Relaxed surfaces of PdN2 (Pa-3)

Miller indices refer to the conventional cell with roughly a = 4.9 Å. A slab's termination, or an adsorbate's site, needn't be the most stable one. Unless it was free, the lattice is the bulk crystal's, which may come from another functional.

A (211) slab (40 N and 20 Pd atoms), relaxed in r2SCAN with the first 25 atoms held:
60
Lattice="7.114 0 0 0 8.7128 0 0 0 25.5749" pbc="T T F"
N 0 7.463 10.675
N 3.062 7.058 10.961
Pd 0 2.904 11.247
Pd 3.557 2.904 11.247
N 4.052 7.463 11.533
N 0 7.058 11.819
N 5.831 1.25 11.988
N 1.778 0.845 12.274
N 1.778 2.059 12.274
Pd 1.778 5.809 12.274
Pd 5.335 5.809 12.274
N 4.84 1.654 12.56
N 3.557 4.559 12.729
N 6.619 4.154 13.015
Pd 0 0 13.301
Pd 3.557 0 13.301
N 0.495 4.559 13.587
N 3.557 4.154 13.873
N 2.274 7.058 14.042
Pd 1.778 2.904 14.328
Pd 5.335 2.904 14.328
N 5.335 6.654 14.328
N 5.335 7.867 14.328
N 1.283 7.463 14.614
N 0 1.654 14.782
N 4.762 7.887 5.08
N 5.468 7.605 5.881
Pd 6.839 6.989 7.223
N 1.649 6.543 7.257
N 0.51 2.39 7.437
Pd 6.531 4.116 7.411
N 2.73 6.317 7.463
N 3.94 1.241 7.681
N 0.872 1.567 8.11
N 4.269 0.512 8.444
Pd 4.26 5.44 8.374
N 5.468 4.082 9.179
Pd 0.852 0.121 9.448
Pd 6.807 5.676 9.614
Pd 5.419 8.117 9.692
N 2.321 3.985 9.884
N 5.333 3.256 10.011
N 1.401 4.459 10.403
N 3.132 1.34 15.192
Pd 6.798 5.462 15.437
N 4.217 1.684 15.557
Pd 4.087 5.758 15.67
N 7.101 1.352 15.931
Pd 5.221 8.675 16.386
Pd 2.452 8.585 16.454
Pd 1.354 2.393 17.021
N 0.118 4.251 17.071
N 3.282 4.623 17.106
N 2.857 3.721 17.619
Pd 5.809 6.446 17.747
N 6.753 4.657 18.037
N 1.985 7.569 18.101
N 5.283 0.354 18.487
N 5.476 8.053 18.961
N 1.817 7.103 19.088

A (100) slab (24 N and 12 Pd atoms), relaxed in r2SCAN with the first 12 atoms held:
36
Lattice="5.0303 0 0 0 5.0303 0 0 0 27.5565" pbc="T T F"
N 2.165 0.35 12.17
N 0.35 2.866 12.17
Pd 0 0 12.521
Pd 2.515 2.515 12.521
N 4.68 2.165 12.871
N 2.866 4.68 12.871
N 2.165 2.165 14.685
N 0.35 4.68 14.685
Pd 2.515 0 15.036
Pd 0 2.515 15.036
N 4.68 0.35 15.386
N 2.866 2.866 15.386
N 2.133 0.413 7.004
N 0.382 2.929 7.004
Pd 0.031 0.003 7.329
Pd 2.485 2.519 7.329
N 4.663 2.18 7.529
N 2.882 4.695 7.529
N 2.15 2.126 9.628
N 0.365 4.641 9.628
Pd 5.021 2.481 9.945
Pd 2.524 4.996 9.945
N 4.677 0.333 10.265
N 2.868 2.848 10.265
N 2.162 0.333 17.292
N 0.353 2.848 17.292
Pd 2.506 2.481 17.612
Pd 0.009 4.996 17.612
N 4.665 2.126 17.928
N 2.881 4.641 17.928
N 2.148 2.18 20.027
N 0.367 4.695 20.027
Pd 2.546 0.003 20.227
Pd 5 2.519 20.227
N 4.648 0.413 20.553
N 2.897 2.929 20.553

A (110) slab (24 N and 12 Pd atoms), relaxed in r2SCAN with the first 17 atoms held:
36
Lattice="5.0303 0 0 0 7.114 0 0 0 25.4464" pbc="T T F"
Pd 0 0 10.697
N 2.866 3.062 10.697
Pd 0 3.557 10.697
N 2.165 4.052 10.697
N 2.866 0 11.192
N 0.35 1.778 11.98
Pd 2.515 1.778 12.475
N 4.68 4.84 12.475
Pd 2.515 5.335 12.475
N 0.35 5.831 12.475
N 4.68 1.778 12.971
N 2.165 3.557 13.759
Pd 0 0 14.254
N 2.165 0.495 14.254
Pd 0 3.557 14.254
N 2.866 6.619 14.254
N 2.866 3.557 14.749
N 2.143 0.52 7.262
N 2.916 6.767 7.381
Pd 0.015 0.12 7.559
N 4.654 2.106 8.185
N 0.369 5.345 8.416
Pd 2.585 2.185 8.682
N 0.471 2.533 8.872
Pd 2.484 5.244 8.892
N 4.66 5.241 9.344
N 2.124 0.004 10.268
N 0.272 5.541 15.825
Pd 1.824 2.628 16.213
Pd 2.423 5.396 16.186
N 4.402 5.607 16.584
N 0.831 1.661 17.568
Pd 3.807 6.393 18.288
N 0.294 1.078 18.352
N 2.816 6.797 19.958
N 2.292 6.984 20.911

A (302) slab (64 N and 32 Pd atoms), relaxed in r2SCAN with the first 44 atoms held:
96
Lattice="5.0303 0 0 0 18.1371 0 0 0 28.117" pbc="T T F"
Pd 2.515 3.488 11.423
Pd 0 12.556 11.423
N 4.68 3.002 11.52
N 2.866 12.071 11.52
N 2.165 8.971 11.634
N 0.35 18.04 11.634
Pd 2.515 0 12.12
Pd 0 9.069 12.12
N 4.68 0.097 12.606
N 2.866 9.166 12.606
N 2.165 6.066 12.721
N 0.35 15.135 12.721
Pd 0 5.581 12.818
Pd 2.515 14.649 12.818
N 2.866 5.095 12.915
N 4.68 14.163 12.915
N 2.165 1.996 13.03
N 0.35 11.064 13.03
Pd 0 2.093 13.515
Pd 2.515 11.161 13.515
N 2.866 2.19 14.001
N 4.68 11.258 14.001
N 0.35 8.159 14.116
N 2.165 17.228 14.116
Pd 2.515 7.673 14.213
Pd 0 16.742 14.213
N 4.68 7.188 14.31
N 2.866 16.256 14.31
N 0.35 4.088 14.425
N 2.165 13.157 14.425
Pd 2.515 4.185 14.911
Pd 0 13.254 14.911
N 4.68 4.283 15.396
N 2.866 13.351 15.396
N 0.35 1.183 15.511
N 2.165 10.252 15.511
Pd 2.515 0.698 15.608
Pd 0 9.766 15.608
N 4.68 0.212 15.705
N 2.866 9.28 15.705
N 2.165 6.181 15.82
N 0.35 15.25 15.82
Pd 0 6.278 16.306
Pd 2.515 15.347 16.306
N 2.093 16.13 7.446
N 2.909 15.307 7.655
N 4.604 17.83 7.722
Pd 5 15.798 7.796
N 0.418 0.444 8.091
Pd 2.506 18.094 8.07
N 2.158 8.898 8.628
N 0.362 13.963 8.811
N 2.93 8.072 8.907
Pd 0.031 8.566 9.05
N 2.952 1.61 9.245
N 4.658 10.633 9.264
Pd 2.465 13.922 9.307
Pd 0.011 1.743 9.677
Pd 2.583 10.799 9.749
N 4.629 13.911 9.721
N 2.099 2.176 9.836
N 0.476 11.202 9.839
N 0.376 6.826 10.214
N 2.047 15.993 10.314
Pd 2.483 6.894 10.714
Pd 4.983 16.083 10.695
N 4.666 6.916 11.139
N 2.821 16.206 11.18
N 2.198 13.071 11.328
N 0.356 3.952 11.398
N 4.619 15.482 16.71
N 2.894 6.44 16.764
N 2.117 3.163 16.925
Pd 5.003 2.732 16.996
N 2.884 2.282 17.056
Pd 1.865 12.805 17.069
N 0.314 8.303 17.315
Pd 2.501 8.229 17.838
N 1.975 16.604 17.972
N 4.606 8.43 18.234
Pd 4.92 16.963 18.187
N 0.577 5.561 18.287
Pd 2.69 5.267 18.53
N 2.803 17.19 18.58
N 0.856 12.54 18.694
N 4.775 5.155 19.002
N 2.023 9.702 19.354
N 0.232 0.375 19.501
Pd 2.309 0.826 19.525
Pd 4.851 10.116 19.49
N 0.26 12.22 19.592
N 4.396 1.135 19.811
Pd 4.701 3.176 19.762
N 2.619 3.648 19.911
N 1.792 2.813 20.001
N 2.823 10.239 19.973
